Relaxed structures from a DFT study of these cases:
- the reaction O-H* + HfCp(NMe2)3 → O-Hf(C5H5)(NMe2)2* + HNMe2 (HfCp(NMe2)3 = (cyclopentadienyl)tris(dimethylamido)hafnium) at a full inhibitor layer of acetylacetone (enol) (bound by Hacac + OH* → C5H7O2* + H2O; 3.3 per nm²), less one molecule per cell, on amorphous HfO2 with 6.7 OH per nm²
- (cyclopentadienyl)tris(dimethylamido)hafnium adsorbed on a full inhibitor layer of acetylacetone (enol) (bound by Hacac + OH* → C5H7O2* + H2O; 3.3 per nm²), less one molecule per cell, on amorphous HfO2 with 6.7 OH per nm²
- the reaction [C5H7O2]* + HfCp(NMe2)3 → NMe2* + [C5H7O2]Hf(C5H5)(NMe2)2* (HfCp(NMe2)3 = (cyclopentadienyl)tris(dimethylamido)hafnium) at a full inhibitor layer of acetylacetone (enol) (bound by Hacac + OH* → C5H7O2* + H2O; 3.3 per nm²), less one molecule per cell, on amorphous HfO2 with 6.7 OH per nm²
- the reaction O-H* + HfCp(NMe2)3 → O-Hf(C5H5)(NMe2)2* + HNMe2 (HfCp(NMe2)3 = (cyclopentadienyl)tris(dimethylamido)hafnium) at a full inhibitor layer of acetylacetone (enol) (bound by Hacac + OH* → C5H7O2* + H2O; 3.3 per nm²) on amorphous HfO2 with 6.7 OH per nm²
- the reaction [C5H7O2]* + HfCp(NMe2)3 → NMe2* + [C5H7O2]Hf(C5H5)(NMe2)2* (HfCp(NMe2)3 = (cyclopentadienyl)tris(dimethylamido)hafnium) at a full inhibitor layer of acetylacetone (enol) (bound by Hacac + OH* → C5H7O2* + H2O; 3.3 per nm²) on amorphous HfO2 with 6.7 OH per nm²
- (cyclopentadienyl)tris(dimethylamido)hafnium adsorbed on a full inhibitor layer of acetylacetone (enol) (bound by Hacac + OH* → C5H7O2* + H2O; 3.3 per nm²) on amorphous HfO2 with 6.7 OH per nm²

They can include metastable forms and reference structures, such as a clean host or a free molecule. Learned potentials proposed many of the starting structures, and made any amorphous part.

A slab (C31H61Hf29N3O67), relaxed in r2SCAN+rVV10 with the first 49 atoms held:
191
Lattice="11.0452 0 0 -0.3012 10.8186 0 0 0 35" pbc="T T F"
H 3.936 6.808 6
O 4.147 7.473 6.655
H 0.503 1.544 7.021
H 2.618 3.776 7.005
O 1.034 0.885 7.479
O 1.971 3.436 7.627
H 6.892 8.544 7.691
O 1.544 9.102 7.869
O 9.528 8.735 8.066
Hf 3.057 7.979 8.209
H 4.377 10.627 8.22
O 2.018 6.307 8.3
O 4.565 9.685 8.311
O 6.901 8.257 8.61
Hf -0.088 9.996 8.559
O 10.165 4.413 8.75
Hf 2.333 1.742 8.914
O 4.261 1.958 8.916
Hf 1.026 4.792 8.981
H 6.879 6.044 8.958
O 9.872 0.572 9.287
O 6.962 5.309 9.578
O 7.571 2.533 9.751
Hf 8.725 8.243 9.782
O 1.72 0.124 9.932
Hf 5.617 9.168 10.042
O 1.548 3.061 10.13
Hf 8.717 4.309 10.109
O 3.958 7.954 10.117
Hf 5.618 2.347 10.356
O 9.403 6.454 10.389
O 10.53 9.066 10.431
O 5.564 0.263 10.567
Hf 8.797 1.012 10.78
O 7.66 9.826 10.836
O 0.983 5.385 10.872
O 5.046 4.194 10.951
O 6.887 7.56 10.973
O 9.74 2.813 11.216
Hf 6.206 5.764 11.69
O 1.466 8.172 11.661
Hf 0.733 10.249 11.7
Hf -0.152 6.857 11.828
Hf 0.517 3.438 11.92
O 7.726 4.499 11.956
O 4.279 2.079 12.061
O 6.846 1.814 12.203
Hf 3.387 7.977 12.179
O 5.192 9.052 12.168
O 9.987 0.181 12.237
O 1.019 1.5 12.36
O 4.182 6.152 12.371
O 10.281 5.05 12.576
O 2.796 10.193 12.606
Hf 5.177 0.313 12.689
Hf 4.038 3.957 12.791
O 9.398 8.113 12.773
Hf 7.346 8.695 12.786
O 2.044 4.137 13.15
O 6.776 6.866 13.493
Hf 7.41 3.173 13.604
O 5.779 4.328 13.609
O 6.666 10.45 13.59
O 0.441 9.907 13.707
O 0.404 6.869 13.897
Hf 10.732 1.07 13.965
O -0.07 3.154 14.158
O 8.819 1.753 14.301
O 3.004 8.121 14.275
O 4.381 0.216 14.639
O 3.782 2.819 14.576
Hf 10.247 5.135 14.552
O 8.285 4.752 14.714
Hf 10.11 8.595 14.693
Hf 2.223 10.134 14.703
O 7.938 8.694 14.87
Hf 1.862 3.342 15.035
O 1.503 1.239 15.077
O 6.511 1.861 15.153
H 4.963 6.61 15.225
Hf 7.903 0.184 15.291
O 3.215 5.312 15.312
O 9.617 10.5 15.322
Hf 7.493 6.627 15.432
Hf 1.844 6.864 15.377
O 9.561 6.813 15.574
O 0.771 4.985 15.826
O 0.957 8.669 15.855
Hf 4.719 1.767 15.971
O 5.459 6.467 16.049
O 6.073 10.287 16.61
O 5.435 3.7 16.771
H 6.375 3.979 16.763
O 3.17 0.233 16.856
O 2.963 3.152 16.908
Hf 4.058 5.132 17.094
O 7.56 5.14 17.091
O 2.74 6.853 17.305
O 7.827 7.759 17.325
H 0.502 0.666 17.39
O 8.544 0.857 17.357
H 0.705 9.835 17.508
H 4.032 9.263 17.671
H 2.565 2.969 17.768
H 5.236 7.996 17.796
C 6.029 9.92 17.838
C 2.518 0.417 17.955
H 2.578 7.453 18.034
H 9.511 9.444 18.012
C 0.804 10.802 18.002
O 5.149 1.554 18.124
H 8.82 3.049 18.12
C 8.262 5.08 18.148
C 8.747 7.455 18.141
C 4.944 8.972 18.188
H 10.706 8.176 18.321
C 8.264 0.431 18.517
C 8.965 6.169 18.641
C 9.7 8.528 18.563
C 8.338 3.749 18.806
O 5.275 5.882 18.764
C 6.927 10.359 18.803
O 2.942 4.594 18.938
H 7.328 3.359 18.966
H 0.42 10.776 19.021
C 3.087 1 19.091
C 4.41 1.471 19.14
H 9.953 1.493 19.319
H 4.777 8.897 19.262
H 9.699 6.022 19.424
H 9.671 8.72 19.639
H 2.113 9.045 19.567
C 9.126 0.883 19.673
H 8.885 3.785 19.748
H 6.802 10.015 19.823
H 2.495 1.008 19.998
C 5.172 5.997 20.021
H 9.517 0.011 20.202
C 3.014 4.851 20.18
H 6.589 7.57 20.159
H 5.302 2.969 20.348
H 0.772 8.162 20.316
H 8.535 1.459 20.39
C 5.016 1.918 20.437
H 2.417 7.488 20.362
C 1.826 8.414 20.422
H 5.929 1.342 20.609
H 0.961 4.968 20.693
H 7.177 6.03 20.727
C 6.3 6.684 20.727
H 1.639 3.353 20.801
C 4.087 5.518 20.77
C 1.846 4.405 21.007
H 3.839 10.082 21.086
H 4.342 1.802 21.284
H 0.286 1.346 21.386
H 8.365 8.389 21.399
H 10.037 6.709 21.619
N 2.06 9.09 21.68
H 4.077 5.68 21.839
H 6.05 6.948 21.754
H 4.079 8.486 21.814
C 3.465 9.399 21.861
H 2.001 4.545 22.076
C 8.705 8.851 22.336
H 8.492 9.917 22.274
C 0.461 1.174 22.439
H 2.671 1.393 22.628
C 10.349 7.166 22.571
N 10.11 8.604 22.56
H 0.365 6.937 22.708
H 3.644 9.858 22.839
C 1.717 1.194 23.092
H 8.085 8.424 23.14
Hf 0.741 9.624 23.132
H 9.461 0.79 23.224
C 10.522 0.865 23.403
H 9.793 6.666 23.378
H 2.582 7.237 23.402
C 1.504 0.892 24.46
C 2.419 7.403 24.468
C 0.116 0.691 24.649
N 1.58 8.567 24.691
H 1.968 6.491 24.892
H 3.404 7.522 24.947
H 2.268 0.812 25.217
H 10.673 0.444 25.58
C 1.413 8.764 26.116
H 0.799 9.637 26.332
H 0.931 7.895 26.589
H 2.384 8.901 26.62

A slab (C31H61Hf29N3O67), relaxed in r2SCAN+rVV10 with the first 49 atoms held:
191
Lattice="11.0452 0 0 -0.3012 10.8186 0 0 0 35" pbc="T T F"
H 3.936 6.808 6
O 4.147 7.473 6.655
H 0.503 1.544 7.021
H 2.618 3.776 7.005
O 1.034 0.885 7.479
O 1.971 3.436 7.627
H 6.892 8.544 7.691
O 1.544 9.102 7.87
O 9.528 8.735 8.066
Hf 3.057 7.979 8.209
H 4.377 10.627 8.22
O 2.018 6.307 8.3
O 4.565 9.685 8.311
O 6.901 8.257 8.61
Hf -0.088 9.996 8.559
O 10.165 4.413 8.75
Hf 2.333 1.742 8.914
O 4.261 1.958 8.916
Hf 1.026 4.792 8.981
H 6.879 6.044 8.958
O 9.872 0.572 9.287
O 6.962 5.309 9.578
O 7.571 2.533 9.751
Hf 8.725 8.243 9.782
O 1.72 0.124 9.932
Hf 5.617 9.168 10.042
O 1.548 3.061 10.13
Hf 8.717 4.309 10.109
O 3.958 7.954 10.117
Hf 5.618 2.347 10.356
O 9.403 6.454 10.389
O 10.53 9.066 10.431
O 5.564 0.263 10.567
Hf 8.797 1.012 10.78
O 7.66 9.826 10.836
O 0.983 5.385 10.872
O 5.046 4.194 10.951
O 6.887 7.56 10.973
O 9.74 2.813 11.216
Hf 6.206 5.764 11.69
O 1.466 8.172 11.661
Hf 0.733 10.249 11.7
Hf -0.152 6.857 11.828
Hf 0.517 3.438 11.92
O 7.726 4.499 11.956
O 4.279 2.079 12.061
O 6.846 1.814 12.203
Hf 3.387 7.977 12.179
O 5.192 9.052 12.168
O 9.989 0.181 12.236
O 1.02 1.501 12.361
O 4.183 6.152 12.368
O 10.279 5.048 12.578
O 2.796 10.193 12.605
Hf 5.177 0.313 12.688
Hf 4.037 3.958 12.79
O 9.399 8.116 12.779
Hf 7.347 8.692 12.788
O 2.043 4.137 13.15
O 6.782 6.865 13.5
Hf 7.409 3.177 13.602
O 5.778 4.328 13.607
O 6.667 10.448 13.591
O 0.439 9.908 13.707
O 0.406 6.865 13.892
Hf 10.732 1.071 13.963
O -0.069 3.153 14.16
O 8.818 1.753 14.294
O 3.01 8.119 14.274
O 4.382 0.21 14.64
O 3.78 2.814 14.567
Hf 10.248 5.132 14.554
O 8.285 4.756 14.72
Hf 10.111 8.598 14.699
Hf 2.221 10.129 14.704
O 7.936 8.694 14.881
Hf 1.862 3.337 15.033
O 1.502 1.237 15.078
O 6.507 1.862 15.15
Hf 7.904 0.191 15.287
O 3.218 5.31 15.301
H 4.964 6.73 15.272
O 9.617 10.503 15.322
Hf 7.509 6.643 15.442
Hf 1.843 6.864 15.369
O 9.57 6.813 15.579
O 0.777 4.985 15.827
O 0.954 8.664 15.844
Hf 4.71 1.762 15.966
O 5.469 6.505 16.072
O 6.085 10.294 16.62
O 5.438 3.705 16.749
H 6.374 3.989 16.706
O 3.147 0.189 16.845
O 2.98 3.133 16.896
Hf 4.062 5.136 17.07
O 7.534 5.18 17.087
H 0.481 0.347 17.277
O 8.551 0.893 17.333
O 2.784 6.897 17.273
O 7.914 7.802 17.363
H 2.572 2.94 17.749
H 4.054 9.282 17.677
H 0.783 9.607 17.709
C 2.49 0.353 17.945
H 5.264 8.034 17.887
C 6.038 9.968 17.858
H 2.657 7.522 17.987
C 0.804 10.654 18.02
O 5.099 1.559 18.123
H 8.406 3.015 18.24
C 8.098 5.092 18.221
C 4.955 9.024 18.23
C 8.68 7.447 18.303
H 9.59 9.373 18.343
C 8.273 0.497 18.504
O 2.856 4.661 18.849
O 5.238 5.861 18.804
C 8.802 6.142 18.79
C 6.929 10.44 18.814
C 7.984 3.775 18.898
H 6.926 3.522 19.014
C 9.499 8.504 18.988
H 0.386 10.784 19.015
C 3.033 0.979 19.07
C 4.344 1.48 19.128
H 10.491 8.113 19.225
H 9.902 1.666 19.27
H 4.763 9.002 19.303
C 9.145 0.978 19.638
H 9.372 5.972 19.694
H 6.789 10.14 19.845
H 8.484 3.763 19.865
C 2.685 5.279 19.947
H 0.587 5.482 19.911
H 9.021 8.805 19.925
H 2.443 0.991 19.978
C 4.936 6.241 19.972
H 9.635 0.124 20.108
H 6.581 7.579 20.173
H 8.551 1.466 20.412
C 4.894 1.981 20.429
H 4.925 3.075 20.384
H 2.025 9.358 20.398
H 5.922 1.631 20.541
C 3.659 6.082 20.541
C 1.346 5.082 20.59
H 1.142 4.013 20.686
C 6.033 6.862 20.786
H 6.747 6.079 21.06
H 0.194 1.615 21.322
H 4.294 1.68 21.288
H 0.519 9.712 21.253
H 4.117 9.94 21.317
C 1.541 9.359 21.385
H 3.464 6.504 21.517
H 1.265 5.57 21.561
H 5.657 7.335 21.692
H 1.496 8.309 21.719
C 3.676 9.813 22.316
N 2.269 10.183 22.324
C 0.1 1.569 22.397
H 2.917 3.595 22.547
H 3.812 8.759 22.607
H 10.068 10.324 22.749
H 4.648 3.618 22.836
H 4.254 10.424 23.015
C 10.693 0.455 23.147
H 0.788 3.581 23.055
C 0.42 2.6 23.306
C 3.675 3.447 23.316
Hf 2.085 0.726 23.769
N 3.603 2.117 23.891
H 5.704 1.895 24.043
H 3.551 4.235 24.078
C 10.727 0.803 24.518
H 2.255 8.503 24.519
C 0.169 2.125 24.617
C 4.802 1.867 24.675
H 4.756 0.89 25.159
H 10.452 0.162 25.342
N 2.178 10.397 25.404
H 4.937 2.628 25.458
H 0.324 2.682 25.53
C 2.224 8.957 25.511
H 1.344 8.557 26.04
H 3.111 8.624 26.07
H 2.419 1.299 26.612
C 2.431 0.208 26.707
H 1.238 10.728 27.282
H 3.01 10.766 27.312

A slab (C31H61Hf29N3O67), relaxed in r2SCAN+rVV10 with the first 49 atoms held:
191
Lattice="11.0452 0 0 -0.3012 10.8186 0 0 0 35" pbc="T T F"
H 3.936 6.808 6
O 4.147 7.473 6.655
H 0.503 1.544 7.021
H 2.618 3.776 7.005
O 1.034 0.885 7.479
O 1.971 3.436 7.627
H 6.892 8.544 7.691
O 1.544 9.102 7.869
O 9.528 8.735 8.066
Hf 3.057 7.979 8.209
H 4.377 10.627 8.22
O 2.018 6.307 8.3
O 4.565 9.685 8.311
O 6.901 8.257 8.61
Hf -0.088 9.996 8.559
O 10.165 4.413 8.75
Hf 2.333 1.742 8.914
O 4.261 1.958 8.916
Hf 1.026 4.792 8.981
H 6.879 6.044 8.958
O 9.872 0.572 9.287
O 6.962 5.309 9.578
O 7.571 2.533 9.751
Hf 8.725 8.243 9.782
O 1.72 0.124 9.932
Hf 5.617 9.168 10.042
O 1.548 3.061 10.13
Hf 8.717 4.309 10.109
O 3.958 7.954 10.117
Hf 5.618 2.347 10.356
O 9.403 6.454 10.389
O 10.53 9.066 10.431
O 5.564 0.263 10.567
Hf 8.797 1.012 10.78
O 7.66 9.826 10.836
O 0.983 5.385 10.872
O 5.046 4.194 10.951
O 6.887 7.56 10.973
O 9.74 2.813 11.216
Hf 6.206 5.764 11.69
O 1.466 8.172 11.661
Hf 0.733 10.249 11.7
Hf -0.152 6.857 11.828
Hf 0.517 3.438 11.92
O 7.726 4.499 11.956
O 4.279 2.079 12.061
O 6.846 1.814 12.203
Hf 3.387 7.977 12.179
O 5.192 9.052 12.168
O 9.986 0.18 12.237
O 1.018 1.5 12.359
O 4.183 6.151 12.372
O 10.279 5.049 12.573
O 2.795 10.193 12.606
Hf 5.178 0.313 12.69
Hf 4.038 3.955 12.793
O 9.398 8.115 12.773
Hf 7.346 8.696 12.785
O 2.044 4.137 13.152
O 6.776 6.866 13.492
Hf 7.409 3.173 13.605
O 5.778 4.326 13.611
O 6.666 10.45 13.59
O 0.44 9.907 13.706
O 0.408 6.864 13.894
Hf 10.731 1.07 13.964
O -0.071 3.153 14.156
O 8.818 1.751 14.303
O 3.004 8.12 14.276
Hf 10.248 5.134 14.548
O 4.381 0.216 14.638
O 3.781 2.819 14.579
O 8.286 4.751 14.711
Hf 10.109 8.596 14.692
Hf 2.224 10.131 14.701
O 7.936 8.695 14.871
Hf 1.86 3.341 15.036
O 1.501 1.239 15.076
O 6.509 1.86 15.155
H 4.962 6.615 15.224
Hf 7.902 0.183 15.292
O 3.218 5.313 15.317
O 9.617 10.499 15.322
Hf 7.492 6.629 15.429
Hf 1.844 6.86 15.377
O 9.559 6.813 15.567
O 0.77 4.982 15.825
O 0.955 8.664 15.851
Hf 4.717 1.767 15.973
O 5.458 6.472 16.048
O 6.073 10.29 16.616
O 3.16 0.221 16.848
O 5.434 3.699 16.773
H 6.372 3.986 16.762
O 2.959 3.157 16.912
Hf 4.061 5.134 17.099
O 7.551 5.142 17.078
H 0.485 0.597 17.341
O 2.734 6.849 17.313
O 7.832 7.758 17.328
O 8.551 0.857 17.352
H 0.713 9.782 17.528
H 4.026 9.288 17.704
H 2.563 2.962 17.771
H 5.225 8.012 17.794
C 6.029 9.932 17.846
C 2.498 0.403 17.942
H 2.576 7.459 18.033
H 9.525 9.429 18.043
C 0.79 10.769 17.988
O 5.124 1.552 18.131
H 8.781 3.027 18.095
C 8.274 5.07 18.119
C 8.753 7.446 18.141
C 4.945 8.985 18.203
C 8.269 0.444 18.517
C 9.003 6.149 18.596
H 10.679 8.19 18.569
C 9.647 8.534 18.645
C 8.328 3.743 18.784
O 5.3 5.897 18.751
C 6.927 10.379 18.808
H 7.31 3.38 18.963
O 2.978 4.589 18.956
H 0.394 10.777 19.002
C 3.055 0.995 19.078
C 4.377 1.466 19.14
H 9.949 1.529 19.318
H 4.793 8.899 19.279
H 9.747 5.992 19.366
C 9.131 0.905 19.669
H 8.891 3.772 19.716
H 9.456 8.769 19.696
H 1.93 8.986 19.656
H 6.796 10.048 19.831
H 2.45 1.009 19.975
C 5.214 6.013 20.009
H 6.676 7.554 20.121
H 9.538 0.039 20.194
C 3.061 4.858 20.195
H 8.53 1.467 20.389
C 4.972 1.901 20.447
H 5.283 2.945 20.364
H 2.385 7.436 20.395
H 0.704 8.007 20.476
C 1.746 8.323 20.516
H 5.87 1.306 20.633
H 1.013 4.969 20.72
H 7.213 6.007 20.724
C 6.358 6.689 20.704
C 4.137 5.534 20.771
H 1.697 3.36 20.851
C 1.902 4.416 21.039
H 3.702 10.062 21.034
H 4.285 1.798 21.286
H 9.486 7.043 21.422
H 8.144 9.051 21.528
H 6.113 6.978 21.726
H 4.136 5.7 21.839
H 4.081 8.501 21.781
N 2.028 8.993 21.771
C 3.422 9.381 21.85
H 2.064 4.579 22.104
H 10.603 1.263 22.236
H 2.238 1.322 22.255
C 9.857 7.292 22.427
H 10.843 6.831 22.546
C 8.598 9.301 22.499
N 9.922 8.735 22.621
H 8.619 10.386 22.585
H 3.644 9.878 22.8
C 0.191 0.997 23.07
C 1.604 1.035 23.08
H 9.18 6.817 23.155
H 7.916 8.907 23.272
Hf 0.705 9.401 23.259
H 2.918 7.189 23.598
C 10.804 0.548 24.344
C 2.045 0.591 24.348
C 2.363 7.039 24.526
H 2.032 5.987 24.557
N 1.24 7.945 24.595
H 9.779 0.404 24.652
H 3.071 0.497 24.672
C 0.901 0.296 25.131
H 3.061 7.175 25.369
C 0.462 7.725 25.795
H 10.623 8.369 25.813
H 0.109 6.684 25.858
H 0.607 10.749 26.146
H 1.041 7.926 26.713

A slab (C20H38Hf28O67), relaxed in r2SCAN+rVV10 with the first 49 atoms held:
153
Lattice="11.0452 0 0 -0.3012 10.8186 0 0 0 30" pbc="T T F"
H 3.936 6.808 6
O 4.147 7.473 6.655
H 0.503 1.544 7.021
H 2.618 3.776 7.005
O 1.034 0.885 7.479
O 1.971 3.436 7.627
H 6.892 8.544 7.691
O 1.544 9.102 7.87
O 9.528 8.735 8.066
Hf 3.057 7.979 8.209
H 4.377 10.627 8.22
O 2.018 6.307 8.3
O 4.565 9.685 8.312
O 6.901 8.257 8.61
Hf -0.088 9.996 8.559
O 10.165 4.413 8.75
Hf 2.333 1.742 8.914
O 4.261 1.958 8.916
Hf 1.026 4.792 8.981
H 6.879 6.044 8.958
O 9.872 0.572 9.287
O 6.962 5.309 9.578
O 7.571 2.533 9.751
Hf 8.725 8.243 9.782
O 1.72 0.124 9.932
Hf 5.617 9.168 10.042
O 1.548 3.061 10.13
Hf 8.717 4.309 10.109
O 3.958 7.954 10.117
Hf 5.618 2.347 10.356
O 9.403 6.454 10.389
O 10.53 9.066 10.431
O 5.564 0.263 10.567
Hf 8.797 1.012 10.78
O 7.66 9.826 10.836
O 0.983 5.385 10.872
O 5.046 4.194 10.951
O 6.887 7.56 10.973
O 9.74 2.813 11.216
Hf 6.206 5.764 11.69
O 1.466 8.172 11.661
Hf 0.733 10.249 11.7
Hf -0.152 6.857 11.828
Hf 0.517 3.438 11.92
O 7.726 4.499 11.956
O 4.279 2.079 12.061
O 6.846 1.814 12.203
Hf 3.387 7.977 12.179
O 5.192 9.052 12.168
O 9.989 0.181 12.236
O 1.02 1.501 12.362
O 4.183 6.153 12.37
O 10.279 5.048 12.576
O 2.797 10.193 12.606
Hf 5.175 0.313 12.69
Hf 4.037 3.958 12.79
O 9.398 8.114 12.778
Hf 7.346 8.694 12.787
O 2.043 4.135 13.15
O 6.78 6.867 13.497
Hf 7.409 3.177 13.602
O 5.778 4.328 13.608
O 6.665 10.448 13.594
O 0.44 9.907 13.706
O 0.407 6.864 13.891
Hf 10.732 1.07 13.964
O -0.07 3.152 14.159
O 8.819 1.754 14.299
O 3.01 8.119 14.275
O 4.381 0.21 14.644
O 3.781 2.813 14.568
Hf 10.248 5.131 14.552
O 8.286 4.754 14.717
Hf 10.11 8.597 14.698
Hf 2.221 10.128 14.705
O 7.936 8.695 14.878
Hf 1.862 3.335 15.033
O 1.502 1.235 15.083
O 6.508 1.863 15.153
Hf 7.904 0.191 15.29
O 3.22 5.312 15.301
H 4.964 6.707 15.255
O 9.617 10.501 15.321
Hf 7.505 6.642 15.437
Hf 1.843 6.861 15.369
O 9.568 6.812 15.577
O 0.777 4.983 15.825
O 0.956 8.662 15.842
Hf 4.711 1.764 15.969
O 5.465 6.505 16.063
O 6.085 10.311 16.627
O 5.439 3.706 16.748
H 6.375 3.99 16.707
O 3.151 0.194 16.855
O 2.976 3.139 16.894
Hf 4.067 5.14 17.071
O 7.536 5.171 17.076
H 0.476 0.306 17.345
O 8.573 0.881 17.343
O 2.767 6.878 17.285
O 7.893 7.793 17.356
H 4.068 9.255 17.642
H 0.827 9.569 17.702
H 2.572 2.953 17.752
C 6.035 9.984 17.866
C 2.501 0.341 17.96
H 2.622 7.486 18.01
H 5.289 8.041 17.954
O 5.096 1.576 18.135
C 0.831 10.602 18.053
H 8.664 3.05 18.214
C 8.141 5.079 18.187
C 4.951 9.04 18.238
C 8.688 7.442 18.275
H 9.575 9.377 18.305
C 8.288 0.49 18.513
C 8.84 6.136 18.748
C 8.103 3.746 18.84
O 5.256 5.889 18.781
C 6.93 10.448 18.821
H 7.076 3.37 18.861
O 2.911 4.624 18.881
C 9.509 8.503 18.945
C 3.033 0.987 19.08
C 4.335 1.508 19.135
H 0.434 10.686 19.062
H 10.51 8.121 19.154
H 9.968 1.588 19.292
H 4.721 9.063 19.304
H 9.449 5.965 19.626
C 9.16 0.958 19.655
H 8.526 3.767 19.843
H 9.054 8.792 19.897
H 6.79 10.144 19.851
H 2.431 1.006 19.978
C 2.802 5.14 20.037
C 4.994 6.225 19.972
H 6.594 7.626 20.106
H 9.582 0.097 20.175
H 0.693 5.124 20.216
H 5.068 3.103 20.324
H 8.567 1.513 20.385
C 4.885 2.03 20.431
H 5.851 1.554 20.617
C 3.768 5.968 20.609
C 6.094 6.896 20.742
H 1.478 3.688 20.844
C 1.557 4.777 20.79
H 6.846 6.144 21
H 4.216 1.861 21.273
H 3.619 6.325 21.618
H 5.73 7.363 21.657
H 1.529 5.199 21.792

A slab (C31H61Hf29N3O67), relaxed in r2SCAN+rVV10 with the first 49 atoms held:
191
Lattice="11.0452 0 0 -0.3012 10.8186 0 0 0 35" pbc="T T F"
H 3.936 6.808 6
O 4.147 7.473 6.655
H 0.503 1.544 7.021
H 2.618 3.776 7.005
O 1.034 0.885 7.479
O 1.971 3.436 7.627
H 6.892 8.544 7.691
O 1.544 9.102 7.869
O 9.528 8.735 8.066
Hf 3.057 7.979 8.209
H 4.377 10.627 8.22
O 2.018 6.307 8.3
O 4.565 9.685 8.311
O 6.901 8.257 8.61
Hf -0.088 9.996 8.559
O 10.165 4.413 8.75
Hf 2.333 1.742 8.914
O 4.261 1.958 8.916
Hf 1.026 4.792 8.981
H 6.879 6.044 8.958
O 9.872 0.572 9.287
O 6.962 5.309 9.578
O 7.571 2.533 9.751
Hf 8.725 8.243 9.782
O 1.72 0.124 9.932
Hf 5.617 9.168 10.042
O 1.548 3.061 10.13
Hf 8.717 4.309 10.109
O 3.958 7.954 10.117
Hf 5.618 2.347 10.356
O 9.403 6.454 10.389
O 10.53 9.066 10.431
O 5.564 0.263 10.567
Hf 8.797 1.012 10.78
O 7.66 9.826 10.836
O 0.983 5.385 10.872
O 5.046 4.194 10.951
O 6.887 7.56 10.973
O 9.74 2.813 11.216
Hf 6.206 5.764 11.69
O 1.466 8.172 11.661
Hf 0.733 10.249 11.7
Hf -0.152 6.857 11.828
Hf 0.517 3.438 11.92
O 7.726 4.499 11.956
O 4.279 2.079 12.061
O 6.846 1.814 12.203
Hf 3.387 7.977 12.179
O 5.192 9.052 12.168
O 9.999 0.158 12.212
O 1.018 1.501 12.358
O 4.157 6.136 12.404
O 10.281 5.049 12.574
O 2.816 10.173 12.609
Hf 5.192 0.312 12.68
O 9.402 8.132 12.728
Hf 4.029 3.933 12.793
Hf 7.347 8.695 12.769
O 2.051 4.102 13.211
O 6.868 6.831 13.397
Hf 7.419 3.188 13.627
O 5.76 4.306 13.629
O 6.632 10.457 13.579
O 0.468 9.894 13.707
Hf 10.691 1.042 13.934
O 0.429 6.916 13.877
O 10.928 3.126 14.173
O 8.778 1.7 14.252
O 3.064 8.13 14.332
Hf 10.282 5.169 14.536
O 4.338 0.397 14.585
Hf 10.09 8.562 14.646
Hf 2.255 10.176 14.686
O 3.723 3.019 14.818
O 8.327 4.686 14.752
O 7.941 8.714 14.83
O 1.45 1.191 15.058
Hf 1.767 3.21 15.105
H 4.875 7.385 15.113
Hf 7.921 0.128 15.271
O 6.517 1.967 15.276
O 9.632 10.479 15.29
Hf 7.374 6.579 15.39
O 9.547 6.81 15.498
Hf 1.868 6.967 15.494
O 0.952 5.049 15.634
O 5.463 6.934 15.729
O 0.954 8.647 15.897
Hf 4.767 1.803 16.077
O 6.011 10.242 16.456
O 3.143 0.262 16.752
H 5.476 4.257 17.027
O 6.979 5.115 16.978
O 2.79 6.284 17.119
H 0.511 0.727 17.249
O 4.681 3.708 17.22
O 8.52 0.731 17.269
O 2.152 3.227 17.281
O 7.868 7.566 17.287
H 0.587 9.866 17.421
H 5.074 7.87 17.46
H 3.977 9.224 17.509
C 6.02 9.725 17.635
H 8.096 2.73 17.706
H 1.384 2.94 17.788
C 1.048 0.02 17.888
C 2.496 0.323 17.886
C 7.841 4.803 17.869
H 10 8.768 17.864
C 8.787 7.042 17.993
C 4.89 8.834 17.954
O 5.191 1.291 18.15
Hf 3.237 4.832 18.345
C 8.857 5.674 18.273
C 8.278 0.169 18.386
C 7.735 3.445 18.45
H 6.692 3.193 18.643
C 9.791 7.979 18.585
C 7.007 10.018 18.575
H 0.642 0.028 18.894
H 9.636 5.31 18.929
H 10.712 7.474 18.871
H 4.754 8.67 19.016
C 3.148 0.596 19.069
C 4.519 0.883 19.137
H 2.066 7.429 19.105
O 4.755 5.971 19.2
H 9.799 1.376 19.251
H 8.32 3.345 19.361
H 6.805 7.544 19.395
H 9.368 8.466 19.47
C 9.076 0.633 19.571
H 6.943 9.568 19.552
H 1.328 8.939 19.666
O 1.824 5.035 19.758
H 0.411 2.876 19.862
C 2.034 8.136 19.932
H 2.612 0.441 19.993
H 3.021 8.617 20.009
H 9.297 10.615 20.042
C 5.656 5.919 20.111
O 4.047 3.524 20.188
H 8.42 1.07 20.328
C 6.446 7.161 20.346
C 5.221 0.612 20.425
H 5.295 10.408 20.388
H 0.835 1.282 20.543
H 6.069 1.28 20.566
H 9.466 6.746 20.681
C 0.542 2.309 20.785
H 5.78 7.913 20.782
H 9.508 4.09 20.9
C 5.859 4.839 20.947
H 7.271 6.986 21.034
H 2.399 3.046 21.107
C 4.932 3.79 21.053
N 1.666 7.511 21.175
H 4.531 0.669 21.26
H 10.63 2.26 21.306
N 1.523 2.975 21.635
Hf 1.199 5.532 21.574
C 9.765 6.196 21.553
C 9.811 4.788 21.663
H 6.612 4.933 21.718
H 0.864 9.286 22.019
H 3.916 6.853 22.128
C 1.65 8.527 22.201
H 2.609 9.074 22.229
H 4.304 2.198 22.381
C 4.979 3.043 22.36
H 2.098 1.139 22.549
H 5.995 2.708 22.579
C 1.756 2.147 22.82
C 10.181 6.745 22.782
C 10.27 4.475 22.966
H 10.27 7.797 23.001
N 2.624 5.516 23.11
C 3.781 6.392 23.106
H 4.691 3.737 23.152
H 1.49 8.104 23.194
H 0.825 2.031 23.379
H 10.399 3.485 23.375
H 4.707 5.85 23.356
H 2.49 2.612 23.47
C 10.497 5.687 23.651
H 3.681 7.194 23.855
C 2.477 4.974 24.443
H 1.618 4.31 24.522
H 10.863 5.788 24.66
H 3.368 4.404 24.76
H 2.349 5.775 25.192
